Relaxed structures from a DFT study of SiClCH3 adsorbed on Si-terminated tetragonal MoSi2(112)

They can include metastable forms and reference structures, such as a clean host or a free molecule. Learned potentials proposed many of the starting structures, and made any amorphous part.

A slab (CClH3Mo24Si61), relaxed in rev-vdW-DF2 with the first 48 atoms held:
90
Lattice="12.8556 0 0 -3.222 9.6417 0 0 0 25" pbc="T T F"
Si 3.178 3.18 6
Si 9.606 3.18 6
Si -0.039 6.394 6
Si 6.389 6.394 6
Si 3.172 9.608 6
Si 9.6 9.608 6
Si 5.609 2.397 6.673
Si 12.036 2.397 6.673
Si 2.392 5.611 6.673
Si 8.82 5.611 6.673
Si -0.825 8.825 6.673
Si 5.603 8.825 6.673
Mo 1.581 1.583 7.321
Mo 8.009 1.583 7.321
Mo 4.793 4.797 7.321
Mo 11.22 4.797 7.321
Mo 1.576 8.011 7.321
Mo 8.004 8.011 7.321
Si 3.982 0.769 7.968
Si 10.41 0.769 7.968
Si 0.765 3.983 7.968
Si 7.193 3.983 7.968
Si 3.977 7.197 7.968
Si 10.404 7.197 7.968
Si 3.196 3.199 8.641
Si 9.624 3.199 8.641
Si -0.02 6.413 8.641
Si 6.407 6.413 8.641
Si 3.191 9.627 8.641
Si 9.619 9.627 8.641
Mo 5.597 2.385 9.289
Mo 12.024 2.385 9.289
Mo 2.38 5.599 9.289
Mo 8.808 5.599 9.289
Mo -0.836 8.813 9.289
Mo 5.591 8.813 9.289
Si 1.57 1.571 9.937
Si 7.997 1.571 9.937
Si 4.781 4.785 9.937
Si 11.209 4.785 9.937
Si 1.564 7.999 9.937
Si 7.992 7.999 9.937
Si 4 0.787 10.609
Si 10.428 0.787 10.609
Si 0.784 4.001 10.609
Si 7.212 4.001 10.609
Si 3.995 7.215 10.609
Si 10.423 7.215 10.609
Mo 3.189 3.186 11.258
Mo 9.615 3.186 11.261
Mo -0.03 6.41 11.264
Mo 6.398 6.401 11.263
Mo 3.184 9.618 11.272
Mo 9.614 9.614 11.264
Si 8.816 5.613 11.847
Si 5.59 2.411 11.852
Si 12.043 2.4 11.85
Si 2.389 5.62 11.855
Si -0.813 8.831 11.905
Si 5.601 8.826 11.853
Si 1.596 1.559 12.744
Si 8.05 1.575 12.684
Si 4.808 4.779 12.728
Si 11.23 4.778 12.73
Si 1.566 8.002 12.746
Si 8.013 7.993 12.725
Mo 4.045 0.829 13.223
Mo 10.456 0.81 13.175
Mo 0.807 4.022 13.167
Mo 7.25 4.036 13.175
Mo 4.019 7.23 13.173
Mo 10.426 7.223 13.153
Si 3.218 3.15 13.841
Si 9.656 3.15 13.861
Si 0.014 6.356 13.85
Si 6.427 6.351 13.862
Si 3.224 9.537 13.856
Si 9.646 9.584 13.856
Si 5.986 2.226 14.291
Si -0.604 2.317 14.335
Si 2.653 5.476 14.345
Si 9.061 5.513 14.328
Si 5.877 8.692 14.329
Si -0.745 8.595 14.479
Si 3.677 0.423 15.748
H 2.179 8.46 16.527
Cl 2.501 1.766 16.87
C 1.675 9.33 16.976
H 5.66 0.427 17.264
H 1.143 9.008 17.882

A slab (CClH3Mo24Si61), relaxed in rev-vdW-DF2 with the first 48 atoms held:
90
Lattice="12.8556 0 0 -3.222 9.6417 0 0 0 25" pbc="T T F"
Si 3.178 3.18 6
Si 9.606 3.18 6
Si -0.039 6.394 6
Si 6.389 6.394 6
Si 3.172 9.608 6
Si 9.6 9.608 6
Si 5.609 2.397 6.673
Si 12.036 2.397 6.673
Si 2.392 5.611 6.673
Si 8.82 5.611 6.673
Si -0.825 8.825 6.673
Si 5.603 8.825 6.673
Mo 1.581 1.583 7.321
Mo 8.009 1.583 7.321
Mo 4.793 4.797 7.321
Mo 11.22 4.797 7.321
Mo 1.576 8.011 7.321
Mo 8.004 8.011 7.321
Si 3.982 0.769 7.968
Si 10.41 0.769 7.968
Si 0.765 3.983 7.968
Si 7.193 3.983 7.968
Si 3.977 7.197 7.968
Si 10.404 7.197 7.968
Si 3.196 3.199 8.641
Si 9.624 3.199 8.641
Si -0.02 6.413 8.641
Si 6.407 6.413 8.641
Si 3.191 9.627 8.641
Si 9.619 9.627 8.641
Mo 5.597 2.385 9.289
Mo 12.024 2.385 9.289
Mo 2.38 5.599 9.289
Mo 8.808 5.599 9.289
Mo -0.836 8.813 9.289
Mo 5.591 8.813 9.289
Si 1.57 1.571 9.937
Si 7.997 1.571 9.937
Si 4.781 4.785 9.937
Si 11.209 4.785 9.937
Si 1.564 7.999 9.937
Si 7.992 7.999 9.937
Si 4 0.787 10.609
Si 10.428 0.787 10.609
Si 0.784 4.001 10.609
Si 7.212 4.001 10.609
Si 3.995 7.215 10.609
Si 10.423 7.215 10.609
Mo 3.191 3.187 11.264
Mo 9.617 3.19 11.273
Mo -0.03 6.4 11.261
Mo 6.4 6.399 11.259
Mo 3.182 9.624 11.265
Mo 9.61 9.615 11.264
Si -0.828 8.828 11.848
Si 5.619 2.403 11.908
Si 12.033 2.398 11.853
Si 2.399 5.613 11.851
Si 8.8 5.627 11.851
Si 5.6 8.835 11.856
Si 1.591 1.565 12.726
Si 7.998 1.577 12.743
Si -1.592 4.786 12.677
Si 4.804 4.773 12.743
Si 1.584 7.991 12.731
Si 8.022 7.995 12.727
Mo 4.004 0.796 13.154
Mo 10.452 0.803 13.171
Mo 0.809 4.024 13.175
Mo 7.254 4.046 13.222
Mo -2.393 7.25 13.175
Mo 4.019 7.235 13.17
Si 6.436 6.368 13.834
Si 3.228 9.559 13.849
Si 9.645 3.092 13.874
Si 3.224 3.154 13.858
Si 0.01 6.366 13.86
Si 9.639 9.565 13.863
Si -0.551 2.266 14.327
Si 9.226 5.417 14.281
Si 2.59 5.536 14.336
Si -0.588 8.733 14.33
Si 5.87 8.691 14.346
Si 5.729 2.137 14.48
Si 6.824 3.696 15.738
H 4.948 5.181 16.397
Cl 8.352 2.856 16.936
C 5.847 4.795 16.903
H 6.465 5.65 17.22
H 5.547 4.233 17.798

A slab (CClH3Mo24Si61), relaxed in rev-vdW-DF2 with the first 48 atoms held:
90
Lattice="12.8556 0 0 -3.222 9.6417 0 0 0 25" pbc="T T F"
Si 3.178 3.18 6
Si 9.606 3.18 6
Si -0.039 6.394 6
Si 6.389 6.394 6
Si 3.172 9.608 6
Si 9.6 9.608 6
Si 5.609 2.397 6.673
Si 12.036 2.397 6.673
Si 2.392 5.611 6.673
Si 8.82 5.611 6.673
Si -0.825 8.825 6.673
Si 5.603 8.825 6.673
Mo 1.581 1.583 7.321
Mo 8.009 1.583 7.321
Mo 4.793 4.797 7.321
Mo 11.22 4.797 7.321
Mo 1.576 8.011 7.321
Mo 8.004 8.011 7.321
Si 3.982 0.769 7.968
Si 10.41 0.769 7.968
Si 0.765 3.983 7.968
Si 7.193 3.983 7.968
Si 3.977 7.197 7.968
Si 10.404 7.197 7.968
Si 3.196 3.199 8.641
Si 9.624 3.199 8.641
Si -0.02 6.413 8.641
Si 6.407 6.413 8.641
Si 3.191 9.627 8.641
Si 9.619 9.627 8.641
Mo 5.597 2.385 9.289
Mo 12.024 2.385 9.289
Mo 2.38 5.599 9.289
Mo 8.808 5.599 9.289
Mo -0.836 8.813 9.289
Mo 5.591 8.813 9.289
Si 1.57 1.571 9.937
Si 7.997 1.571 9.937
Si 4.781 4.785 9.937
Si 11.209 4.785 9.937
Si 1.564 7.999 9.937
Si 7.992 7.999 9.937
Si 4 0.787 10.609
Si 10.428 0.787 10.609
Si 0.784 4.001 10.609
Si 7.212 4.001 10.609
Si 3.995 7.215 10.609
Si 10.423 7.215 10.609
Mo 3.181 3.192 11.264
Mo 9.626 3.189 11.276
Mo -0.022 6.397 11.255
Mo 6.416 6.417 11.319
Mo 3.176 9.62 11.258
Mo 9.609 9.621 11.263
Si -0.819 8.828 11.843
Si 5.604 2.399 11.854
Si 12.032 2.395 11.851
Si 2.393 5.608 11.853
Si 8.808 5.619 11.916
Si 5.614 8.82 11.852
Si 1.58 1.572 12.712
Si 7.976 1.585 12.707
Si 4.767 4.785 12.73
Si 11.25 4.795 12.671
Si 1.565 8.004 12.721
Si 8.029 8.025 12.701
Mo 7.215 3.998 13.15
Mo -2.386 7.228 13.14
Mo 4.013 0.811 13.178
Mo 10.445 0.809 13.171
Mo 0.797 4.02 13.176
Mo 4.005 7.243 13.164
Si 6.343 0.005 13.853
Si 9.598 3.13 13.858
Si 3.164 3.208 13.865
Si -0.029 6.403 13.853
Si 6.303 6.374 13.897
Si 9.611 9.564 13.87
Si -0.634 2.307 14.328
Si 5.571 2.557 14.342
Si 2.39 5.729 14.345
Si -0.781 8.853 14.319
Si 5.455 9.082 14.313
Si 9.188 5.427 14.42
Si 7.608 6.299 15.878
H 6.479 4.29 16.811
Cl 8.11 8.098 16.849
C 6.699 5.299 17.184
H 5.757 5.799 17.452
H 7.326 5.232 18.086

A slab (CClH3Mo24Si61), relaxed in rev-vdW-DF2 with the first 48 atoms held:
90
Lattice="12.8556 0 0 -3.222 9.6417 0 0 0 25" pbc="T T F"
Si 3.178 3.18 6
Si 9.606 3.18 6
Si -0.039 6.394 6
Si 6.389 6.394 6
Si 3.172 9.608 6
Si 9.6 9.608 6
Si 5.609 2.397 6.673
Si 12.036 2.397 6.673
Si 2.392 5.611 6.673
Si 8.82 5.611 6.673
Si -0.825 8.825 6.673
Si 5.603 8.825 6.673
Mo 1.581 1.583 7.321
Mo 8.009 1.583 7.321
Mo 4.793 4.797 7.321
Mo 11.22 4.797 7.321
Mo 1.576 8.011 7.321
Mo 8.004 8.011 7.321
Si 3.982 0.769 7.968
Si 10.41 0.769 7.968
Si 0.765 3.983 7.968
Si 7.193 3.983 7.968
Si 3.977 7.197 7.968
Si 10.404 7.197 7.968
Si 3.196 3.199 8.641
Si 9.624 3.199 8.641
Si -0.02 6.413 8.641
Si 6.407 6.413 8.641
Si 3.191 9.627 8.641
Si 9.619 9.627 8.641
Mo 5.597 2.385 9.289
Mo 12.024 2.385 9.289
Mo 2.38 5.599 9.289
Mo 8.808 5.599 9.289
Mo -0.836 8.813 9.289
Mo 5.591 8.813 9.289
Si 1.57 1.571 9.937
Si 7.997 1.571 9.937
Si 4.781 4.785 9.937
Si 11.209 4.785 9.937
Si 1.564 7.999 9.937
Si 7.992 7.999 9.937
Si 4 0.787 10.609
Si 10.428 0.787 10.609
Si 0.784 4.001 10.609
Si 7.212 4.001 10.609
Si 3.995 7.215 10.609
Si 10.423 7.215 10.609
Mo 3.187 3.187 11.264
Mo 9.615 3.196 11.265
Mo -0.027 6.404 11.272
Mo 6.402 6.401 11.265
Mo 3.181 9.613 11.261
Mo 9.611 9.613 11.259
Si 5.605 2.4 11.848
Si 12.034 2.407 11.856
Si 2.389 5.612 11.853
Si 8.83 5.617 11.907
Si -0.844 8.841 11.851
Si 5.61 8.827 11.851
Si 1.599 1.567 12.727
Si 8.017 1.563 12.731
Si 4.802 4.779 12.726
Si 11.21 4.791 12.743
Si 1.619 8 12.677
Si 8.015 7.987 12.743
Mo 4.04 0.822 13.175
Mo 10.452 0.807 13.17
Mo 0.808 4.017 13.171
Mo 7.215 4.01 13.154
Mo 4.02 7.238 13.175
Mo -2.39 7.26 13.222
Si 9.661 3.132 13.849
Si 9.648 9.582 13.834
Si 3.216 3.138 13.863
Si 0.001 6.307 13.874
Si 6.435 6.369 13.858
Si 3.221 9.58 13.86
Si -0.553 2.263 14.347
Si 5.844 2.306 14.33
Si 2.661 5.48 14.327
Si -0.419 8.632 14.282
Si 5.799 8.752 14.336
Si 8.938 5.353 14.48
Si 10.037 6.909 15.738
H 8.159 8.388 16.398
Cl -1.291 6.065 16.934
C 9.062 8.01 16.902
H 9.678 8.87 17.211
H 8.768 7.452 17.802

A slab (CClH3Mo24Si61), relaxed in rev-vdW-DF2 with the first 48 atoms held:
90
Lattice="12.8556 0 0 -3.222 9.6417 0 0 0 25" pbc="T T F"
Si 3.178 3.18 6
Si 9.606 3.18 6
Si -0.039 6.394 6
Si 6.389 6.394 6
Si 3.172 9.608 6
Si 9.6 9.608 6
Si 5.609 2.397 6.673
Si 12.036 2.397 6.673
Si 2.392 5.611 6.673
Si 8.82 5.611 6.673
Si -0.825 8.825 6.673
Si 5.603 8.825 6.673
Mo 1.581 1.583 7.321
Mo 8.009 1.583 7.321
Mo 4.793 4.797 7.321
Mo 11.22 4.797 7.321
Mo 1.576 8.011 7.321
Mo 8.004 8.011 7.321
Si 3.982 0.769 7.968
Si 10.41 0.769 7.968
Si 0.765 3.983 7.968
Si 7.193 3.983 7.968
Si 3.977 7.197 7.968
Si 10.404 7.197 7.968
Si 3.196 3.199 8.641
Si 9.624 3.199 8.641
Si -0.02 6.413 8.641
Si 6.407 6.413 8.641
Si 3.191 9.627 8.641
Si 9.619 9.627 8.641
Mo 5.597 2.385 9.289
Mo 12.024 2.385 9.289
Mo 2.38 5.599 9.289
Mo 8.808 5.599 9.289
Mo -0.836 8.813 9.289
Mo 5.591 8.813 9.289
Si 1.57 1.571 9.937
Si 7.997 1.571 9.937
Si 4.781 4.785 9.937
Si 11.209 4.785 9.937
Si 1.564 7.999 9.937
Si 7.992 7.999 9.937
Si 4 0.787 10.609
Si 10.428 0.787 10.609
Si 0.784 4.001 10.609
Si 7.212 4.001 10.609
Si 3.995 7.215 10.609
Si 10.423 7.215 10.609
Mo 3.182 3.192 11.259
Mo 9.614 3.193 11.261
Mo -0.036 6.407 11.265
Mo 6.412 6.403 11.275
Mo 3.199 9.632 11.316
Mo 9.616 9.612 11.256
Si 12.04 2.401 11.845
Si 5.622 2.392 11.854
Si 2.387 5.611 11.854
Si 8.816 5.608 11.852
Si -0.825 8.824 11.852
Si 5.591 8.833 11.917
Si 1.572 1.576 12.719
Si 8.032 1.595 12.712
Si 4.761 4.795 12.705
Si 11.222 4.789 12.713
Si 1.554 7.999 12.732
Si 8.033 8.01 12.672
Mo 10.47 0.801 13.146
Mo 3.999 7.208 13.137
Mo 4.012 0.815 13.164
Mo 0.798 4.025 13.177
Mo 7.231 4.024 13.175
Mo -2.419 7.237 13.176
Si 9.635 3.149 13.851
Si 3.127 3.218 13.854
Si 6.377 6.34 13.856
Si -0.048 6.417 13.867
Si 3.093 9.588 13.898
Si 9.618 9.612 13.853
Si -0.741 2.398 14.324
Si 5.458 2.655 14.317
Si 9.007 5.524 14.333
Si 2.368 5.77 14.344
Si -0.799 8.916 14.344
Si 5.97 8.627 14.423
Si 4.411 9.531 15.889
H 8.521 2.17 16.37
C 7.975 1.405 16.94
Cl 3.371 8.237 17.168
H 7.027 1.836 17.295
H 8.573 1.107 17.814
